Relaxed surfaces of ScPt2Si (Pnma)

Miller indices refer to the conventional cell with roughly a = 7.0 Å, b = 6.8 Å, c = 5.3 Å. A slab's termination, or an adsorbate's site, needn't be the most stable one. Unless it was free, the lattice is the bulk crystal's, which may come from another functional.

A (110) slab (16 Pt, 8 Sc and 8 Si atoms), relaxed in r2SCAN:
32
Lattice="5.2869 0 0 0 9.8474 0 0 0 23.4185" pbc="T T F"
Si 4.532 9.309 7.47
Pt 3.09 1.325 7.721
Pt 4.779 6.94 7.969
Sc 4.54 4.1 8.087
Pt 1.877 5.613 8.182
Sc 1.855 8.591 8.204
Pt 0.451 1.248 8.538
Si 1.881 3.258 8.462
Si 3.285 6.773 9.807
Pt 4.785 8.784 10.017
Sc 3.318 1.47 10.33
Pt 3.138 4.345 10.443
Pt 0.525 3.181 10.555
Sc 0.657 6.103 10.572
Si 0.676 0.734 11.036
Pt 2.134 8.554 11.023
Si 4.61 4.273 12.382
Pt 3.153 6.3 12.396
Sc 4.63 8.751 12.846
Pt 4.762 1.826 12.864
Pt 2.149 0.662 12.976
Sc 1.969 3.537 13.089
Pt 0.501 6.071 13.402
Si 2.002 8.081 13.612
Pt 4.835 3.759 14.881
Si 3.405 1.749 14.956
Sc 3.432 6.263 15.215
Pt 3.41 9.242 15.237
Sc 0.747 0.907 15.332
Pt 0.508 7.914 15.45
Pt 2.197 3.682 15.697
Si 0.755 5.546 15.948

A (110) slab with H added as an adsorbate (1 H, 16 Pt, 8 Sc and 8 Si atoms), relaxed in r2SCAN with the first 18 atoms held:
33
Lattice="5.2869 0 0 0 9.8474 0 0 0 23.4185" pbc="T T F"
Si 4.532 9.309 6.22
Pt 3.09 1.325 6.471
Pt 4.779 6.94 6.719
Sc 4.54 4.1 6.837
Pt 1.877 5.613 6.932
Sc 1.855 8.591 6.954
Si 1.881 3.258 7.212
Pt 0.451 1.248 7.288
Si 3.285 6.773 8.557
Pt 4.785 8.784 8.767
Sc 3.318 1.47 9.08
Pt 3.138 4.345 9.193
Pt 0.525 3.181 9.305
Sc 0.657 6.103 9.322
Si 0.676 0.734 9.786
Pt 2.134 8.554 9.773
Si 4.61 4.273 11.132
Pt 3.153 6.3 11.146
Pt 4.742 1.829 11.6
Sc 4.595 8.758 11.577
Pt 2.129 0.648 11.732
Sc 1.959 3.543 11.856
Pt 0.464 6.119 12.198
Si 1.956 8.06 12.33
Pt 4.83 3.725 13.636
Si 3.404 1.707 13.701
Sc 3.435 6.247 13.961
Pt 3.372 9.171 13.969
Sc 0.738 0.894 14.1
Pt 0.574 7.915 14.308
Pt 2.2 3.656 14.456
Si 0.76 5.516 14.666
H 0.676 8.853 15.628

A (110) slab with H added as an adsorbate (1 H, 16 Pt, 8 Sc and 8 Si atoms), relaxed in r2SCAN with the first 18 atoms held:
33
Lattice="5.2869 0 0 0 9.8474 0 0 0 23.4185" pbc="T T F"
Si 4.532 9.309 6.22
Pt 3.09 1.325 6.471
Pt 4.779 6.94 6.719
Sc 4.54 4.1 6.837
Pt 1.877 5.613 6.932
Sc 1.855 8.591 6.954
Si 1.881 3.258 7.212
Pt 0.451 1.248 7.288
Si 3.285 6.773 8.557
Pt 4.785 8.784 8.767
Sc 3.318 1.47 9.08
Pt 3.138 4.345 9.193
Pt 0.525 3.181 9.305
Sc 0.657 6.103 9.322
Si 0.676 0.734 9.786
Pt 2.134 8.554 9.773
Si 4.61 4.273 11.132
Pt 3.153 6.3 11.146
Pt 4.764 1.822 11.611
Sc 4.603 8.733 11.566
Pt 2.16 0.643 11.739
Sc 1.958 3.538 11.826
Pt 0.495 6.081 12.164
Si 1.959 8.083 12.365
Pt 4.819 3.758 13.626
Si 3.394 1.785 13.704
Sc 3.392 6.239 13.936
Pt 3.366 9.286 14.014
Sc 0.741 0.924 14.067
Pt 0.486 7.881 14.253
Pt 2.17 3.698 14.437
Si 0.72 5.538 14.731
H 4.801 8.99 15.185

A (110) slab with CO added as an adsorbate (1 C, 1 O, 16 Pt, 8 Sc and 8 Si atoms), relaxed in r2SCAN with the first 18 atoms held:
34
Lattice="5.2869 0 0 0 9.8474 0 0 0 23.4185" pbc="T T F"
Si 4.532 9.309 6.22
Pt 3.09 1.325 6.471
Pt 4.779 6.94 6.719
Sc 4.54 4.1 6.837
Pt 1.877 5.613 6.932
Sc 1.855 8.591 6.954
Si 1.881 3.258 7.212
Pt 0.451 1.248 7.288
Si 3.285 6.773 8.557
Pt 4.785 8.784 8.767
Sc 3.318 1.47 9.08
Pt 3.138 4.345 9.193
Pt 0.525 3.181 9.305
Sc 0.657 6.103 9.322
Si 0.676 0.734 9.786
Pt 2.134 8.554 9.773
Si 4.61 4.273 11.132
Pt 3.153 6.3 11.146
Pt 4.77 1.835 11.605
Sc 4.581 8.776 11.583
Pt 2.13 0.61 11.768
Sc 1.944 3.527 11.814
Pt 0.494 6.083 12.162
Si 1.936 8.079 12.365
Si 3.393 1.748 13.612
Pt 4.83 3.736 13.641
Sc 3.389 6.201 13.92
Pt 3.336 9.293 14.149
Sc 0.813 1.071 14.293
Pt 0.479 7.823 14.31
Pt 2.203 3.667 14.438
Si 0.738 5.483 14.715
C 4.9 9.2 15.438
O 0.067 0.227 16.181

A (110) slab with CO added as an adsorbate (1 C, 1 O, 16 Pt, 8 Sc and 8 Si atoms), relaxed in r2SCAN with the first 18 atoms held:
34
Lattice="5.2869 0 0 0 9.8474 0 0 0 23.4185" pbc="T T F"
Si 4.532 9.309 6.22
Pt 3.09 1.325 6.471
Pt 4.779 6.94 6.719
Sc 4.54 4.1 6.837
Pt 1.877 5.613 6.932
Sc 1.855 8.591 6.954
Si 1.881 3.258 7.212
Pt 0.451 1.248 7.288
Si 3.285 6.773 8.557
Pt 4.785 8.784 8.767
Sc 3.318 1.47 9.08
Pt 3.138 4.345 9.193
Pt 0.525 3.181 9.305
Sc 0.657 6.103 9.322
Si 0.676 0.734 9.786
Pt 2.134 8.554 9.773
Si 4.61 4.273 11.132
Pt 3.153 6.3 11.146
Pt 4.76 1.812 11.604
Sc 4.584 8.748 11.569
Pt 2.156 0.623 11.744
Sc 1.954 3.524 11.829
Pt 0.492 6.092 12.18
Si 1.942 8.08 12.371
Pt 4.81 3.727 13.621
Si 3.4 1.733 13.677
Sc 3.368 6.183 13.922
Sc 0.778 0.92 14.095
Pt 3.336 9.255 14.142
Pt 0.488 7.833 14.341
Pt 2.172 3.643 14.442
Si 0.715 5.475 14.708
C 4.68 8.843 15.685
O 4.632 9.144 16.823

A (110) slab with CO added as an adsorbate (1 C, 1 O, 16 Pt, 8 Sc and 8 Si atoms), relaxed in r2SCAN with the first 18 atoms held:
34
Lattice="5.2869 0 0 0 9.8474 0 0 0 23.4185" pbc="T T F"
Si 4.532 9.309 6.22
Pt 3.09 1.325 6.471
Pt 4.779 6.94 6.719
Sc 4.54 4.1 6.837
Pt 1.877 5.613 6.932
Sc 1.855 8.591 6.954
Si 1.881 3.258 7.212
Pt 0.451 1.248 7.288
Si 3.285 6.773 8.557
Pt 4.785 8.784 8.767
Sc 3.318 1.47 9.08
Pt 3.138 4.345 9.193
Pt 0.525 3.181 9.305
Sc 0.657 6.103 9.322
Si 0.676 0.734 9.786
Pt 2.134 8.554 9.773
Si 4.61 4.273 11.132
Pt 3.153 6.3 11.146
Pt 4.735 1.806 11.582
Sc 4.591 8.742 11.551
Pt 2.129 0.618 11.731
Sc 1.961 3.53 11.864
Pt 0.459 6.135 12.257
Si 1.954 8.049 12.365
Pt 4.807 3.685 13.603
Si 3.411 1.653 13.689
Sc 3.407 6.171 13.94
Sc 0.751 0.886 14.038
Pt 3.394 9.142 13.977
Pt 2.186 3.544 14.478
Pt 0.585 7.796 14.493
Si 0.758 5.386 14.667
C 0.606 8.562 16.199
O 0.606 9.007 17.259

A (110) slab (16 Pt, 8 Sc and 8 Si atoms), relaxed in HSE06+D4 with the first 18 atoms held:
32
Lattice="5.2869 0 0 0 9.8474 0 0 0 23.4185" pbc="T T F"
Si 4.532 9.309 6.22
Pt 3.09 1.325 6.471
Pt 4.779 6.94 6.719
Sc 4.54 4.1 6.837
Pt 1.877 5.613 6.932
Sc 1.855 8.591 6.954
Si 1.881 3.258 7.212
Pt 0.451 1.248 7.288
Si 3.285 6.773 8.557
Pt 4.785 8.784 8.767
Sc 3.318 1.47 9.08
Pt 3.138 4.345 9.193
Pt 0.525 3.181 9.305
Sc 0.657 6.103 9.322
Si 0.676 0.734 9.786
Pt 2.134 8.554 9.773
Si 4.61 4.273 11.132
Pt 3.153 6.3 11.146
Pt 4.758 1.825 11.569
Sc 4.639 8.751 11.55
Pt 2.162 0.686 11.677
Sc 1.976 3.558 11.788
Pt 0.497 6.103 12.084
Si 2.016 8.096 12.314
Pt 4.852 3.785 13.546
Si 3.415 1.78 13.642
Sc 3.453 6.294 13.918
Pt 3.42 9.278 13.909
Sc 0.751 0.937 13.999
Pt 0.517 7.937 14.129
Pt 2.214 3.695 14.391
Si 0.783 5.559 14.586

A (110) slab with H added as an adsorbate (1 H, 16 Pt, 8 Sc and 8 Si atoms), relaxed in HSE06+D4 with the first 18 atoms held:
33
Lattice="5.2869 0 0 0 9.8474 0 0 0 23.4185" pbc="T T F"
Si 4.532 9.309 6.22
Pt 3.09 1.325 6.471
Pt 4.779 6.94 6.719
Sc 4.54 4.1 6.837
Pt 1.877 5.613 6.932
Sc 1.855 8.591 6.954
Si 1.881 3.258 7.212
Pt 0.451 1.248 7.288
Si 3.285 6.773 8.557
Pt 4.785 8.784 8.767
Sc 3.318 1.47 9.08
Pt 3.138 4.345 9.193
Pt 0.525 3.181 9.305
Sc 0.657 6.103 9.322
Si 0.676 0.734 9.786
Pt 2.134 8.554 9.773
Si 4.61 4.273 11.132
Pt 3.153 6.3 11.146
Sc 4.601 8.76 11.537
Pt 4.743 1.839 11.558
Pt 2.146 0.676 11.685
Sc 1.962 3.571 11.803
Pt 0.469 6.143 12.123
Si 1.967 8.075 12.275
Si 3.408 1.754 13.637
Pt 4.848 3.762 13.567
Sc 3.447 6.283 13.913
Pt 3.371 9.218 13.893
Sc 0.732 0.927 14.017
Pt 0.562 7.947 14.211
Pt 2.215 3.693 14.386
Si 0.782 5.549 14.572
H 0.596 8.887 15.53

A (110) slab with H added as an adsorbate (1 H, 16 Pt, 8 Sc and 8 Si atoms), relaxed in HSE06+D4 with the first 18 atoms held:
33
Lattice="5.2869 0 0 0 9.8474 0 0 0 23.4185" pbc="T T F"
Si 4.532 9.309 6.22
Pt 3.09 1.325 6.471
Pt 4.779 6.94 6.719
Sc 4.54 4.1 6.837
Pt 1.877 5.613 6.932
Sc 1.855 8.591 6.954
Si 1.881 3.258 7.212
Pt 0.451 1.248 7.288
Si 3.285 6.773 8.557
Pt 4.785 8.784 8.767
Sc 3.318 1.47 9.08
Pt 3.138 4.345 9.193
Pt 0.525 3.181 9.305
Sc 0.657 6.103 9.322
Si 0.676 0.734 9.786
Pt 2.134 8.554 9.773
Si 4.61 4.273 11.132
Pt 3.153 6.3 11.146
Sc 4.61 8.732 11.525
Pt 4.77 1.823 11.57
Pt 2.181 0.677 11.686
Sc 1.959 3.571 11.772
Pt 0.497 6.11 12.095
Si 1.972 8.102 12.311
Pt 4.838 3.787 13.545
Si 3.39 1.831 13.634
Sc 3.404 6.273 13.89
Pt 3.367 9.334 13.935
Sc 0.732 0.941 13.98
Pt 0.473 7.911 14.166
Pt 2.187 3.732 14.383
Si 0.732 5.562 14.633
H 4.756 8.994 15.1

A (110) slab with CO added as an adsorbate (1 C, 1 O, 16 Pt, 8 Sc and 8 Si atoms), relaxed in HSE06+D4 with the first 18 atoms held:
34
Lattice="5.2869 0 0 0 9.8474 0 0 0 23.4185" pbc="T T F"
Si 4.532 9.309 6.22
Pt 3.09 1.325 6.471
Pt 4.779 6.94 6.719
Sc 4.54 4.1 6.837
Pt 1.877 5.613 6.932
Sc 1.855 8.591 6.954
Si 1.881 3.258 7.212
Pt 0.451 1.248 7.288
Si 3.285 6.773 8.557
Pt 4.785 8.784 8.767
Sc 3.318 1.47 9.08
Pt 3.138 4.345 9.193
Pt 0.525 3.181 9.305
Sc 0.657 6.103 9.322
Si 0.676 0.734 9.786
Pt 2.134 8.554 9.773
Si 4.61 4.273 11.132
Pt 3.153 6.3 11.146
Sc 4.589 8.772 11.537
Pt 4.772 1.835 11.574
Pt 2.147 0.641 11.722
Sc 1.95 3.552 11.758
Pt 0.493 6.11 12.096
Si 1.947 8.094 12.308
Si 3.381 1.803 13.568
Pt 4.839 3.774 13.573
Sc 3.404 6.233 13.869
Pt 3.354 9.335 14.048
Sc 0.797 1.132 14.181
Pt 0.45 7.874 14.21
Pt 2.204 3.711 14.371
Si 0.753 5.53 14.615
C 4.913 9.25 15.337
O 0.093 0.258 16.077

A (110) slab with CO added as an adsorbate (1 C, 1 O, 16 Pt, 8 Sc and 8 Si atoms), relaxed in HSE06+D4 with the first 18 atoms held:
34
Lattice="5.2869 0 0 0 9.8474 0 0 0 23.4185" pbc="T T F"
Si 4.532 9.309 6.22
Pt 3.09 1.325 6.471
Pt 4.779 6.94 6.719
Sc 4.54 4.1 6.837
Pt 1.877 5.613 6.932
Sc 1.855 8.591 6.954
Si 1.881 3.258 7.212
Pt 0.451 1.248 7.288
Si 3.285 6.773 8.557
Pt 4.785 8.784 8.767
Sc 3.318 1.47 9.08
Pt 3.138 4.345 9.193
Pt 0.525 3.181 9.305
Sc 0.657 6.103 9.322
Si 0.676 0.734 9.786
Pt 2.134 8.554 9.773
Si 4.61 4.273 11.132
Pt 3.153 6.3 11.146
Pt 4.738 1.816 11.545
Sc 4.6 8.743 11.515
Pt 2.148 0.647 11.686
Sc 1.966 3.56 11.796
Pt 0.464 6.156 12.174
Si 1.963 8.063 12.302
Pt 4.835 3.713 13.548
Si 3.409 1.704 13.629
Sc 3.419 6.205 13.885
Pt 3.375 9.19 13.908
Sc 0.743 0.935 13.955
Pt 2.207 3.598 14.401
Pt 0.567 7.848 14.374
Si 0.781 5.434 14.564
C 0.5 8.552 16.102
O 0.461 8.964 17.167
